Relaxed crystal structures

Pd13Ga5 (C2/m), relaxed in r2SCAN:
{"group": "C2/m", "cell": {"a": 24.304, "b": 4.052, "c": 5.488, "beta": 102.51}, "sites": [["Pd", "2a", 0, 0, 0], ["Pd", "4i", 0.1127, 0, 0.624], ["Pd", "4i", 0.2119, 0, 0.0915], ["Pd", "4i", 0.2247, 0, 0.6097], ["Pd", "4i", 0.3401, 0, 0.6696], ["Pd", "4i", 0.4288, 0, 0.1243], ["Pd", "4i", 0.4554, 0, 0.6509], ["Ga", "2c", 0, 0, 0.5], ["Ga", "4i", 0.1057, 0, 0.147], ["Ga", "4i", 0.3228, 0, 0.1891]]}

Li4Pd3Ga (R3m), relaxed in r2SCAN:
{"group": "R3m", "cell": {"a": 4.261, "c": 20.637}, "sites": [["Ga", "3a", 0, 0, 0], ["Pd", "3a", 0, 0, 0.1235], ["Li", "3a", 0, 0, 0.2493], ["Li", "3a", 0, 0, 0.3786], ["Li", "3a", 0, 0, 0.5053], ["Pd", "3a", 0, 0, 0.6293], ["Li", "3a", 0, 0, 0.7531], ["Pd", "3a", 0, 0, 0.8774]]}

Ca2Pd4Ga3 (Cmce), relaxed in r2SCAN:
{"group": "Cmce", "cell": {"a": 5.633, "b": 15.153, "c": 7.559}, "sites": [["Ca", "8f", 0, 0.1073, 0.4141], ["Pd", "8e", 0.25, 0.4363, 0.25], ["Pd", "8f", 0, 0.1816, 0.0178], ["Ga", "4a", 0, 0, 0], ["Ga", "8e", 0.25, 0.2688, 0.25]]}

Pd8Ga2Te (C2/m), relaxed in r2SCAN:
{"group": "C2/m", "cell": {"a": 14.762, "b": 4.05, "c": 6.15, "beta": 109.06}, "sites": [["Pd", "4i", 0.0961, 0, 0.4674], ["Pd", "4i", 0.1718, 0, 0.9466], ["Pd", "4i", 0.306, 0, 0.7108], ["Pd", "4i", 0.4687, 0, 0.252], ["Ga", "4i", 0.3087, 0, 0.3122], ["Te", "2a", 0, 0, 0]]}

YPd6Ga4 (P-6m2), relaxed in r2SCAN:
{"group": "P-6m2", "cell": {"a": 7.288, "c": 3.875}, "sites": [["Y", "1a", 0, 0, 0], ["Pd", "3j", 0.5334, 0.4666, 0], ["Pd", "3k", 0.1979, 0.8021, 0.5], ["Ga", "1c", "1/3", "2/3", 0], ["Ga", "3k", 0.801, 0.199, 0.5]]}

Pd6Pt3Ga (P21/m), relaxed in r2SCAN:
{"group": "P2_1/m", "cell": {"a": 8.618, "b": 3.933, "c": 8.79, "beta": 92.39}, "sites": [["Pd", "2e", 0.0461, 0.25, 0.3936], ["Pd", "2e", 0.1561, 0.25, 0.6898], ["Pd", "2e", 0.2296, 0.25, 0.9929], ["Pd", "2e", 0.4504, 0.25, 0.5978], ["Pd", "2e", 0.6516, 0.25, 0.2009], ["Pd", "2e", 0.8739, 0.25, 0.8227], ["Pt", "2e", 0.3446, 0.25, 0.2921], ["Pt", "2e", 0.5526, 0.25, 0.9007], ["Pt", "2e", 0.7502, 0.25, 0.5133], ["Ga", "2e", 0.9359, 0.25, 0.1195]]}

Pd8Ga2Te (P4/mmm), relaxed in r2SCAN:
{"group": "P4/mmm", "cell": {"a": 3.973, "c": 11.105}, "sites": [["Pd", "2f", 0, 0.5, 0], ["Pd", "2h", 0.5, 0.5, 0.1693], ["Pd", "4i", 0, 0.5, 0.3383], ["Ga", "2g", 0, 0, 0.1656], ["Te", "1d", 0.5, 0.5, 0.5]]}

Pd8Ga2Te (Imma), relaxed in r2SCAN:
{"group": "Imma", "cell": {"a": 5.638, "b": 21.793, "c": 5.711}, "sites": [["Pd", "8g", 0.25, 0.0107, 0.25], ["Pd", "8g", 0.25, 0.1592, 0.25], ["Pd", "8g", 0.25, 0.6783, 0.25], ["Pd", "8h", 0, 0.0839, 0.5494], ["Ga", "8h", 0, 0.0838, 0.987], ["Te", "4e", 0, 0.25, 0.468]]}
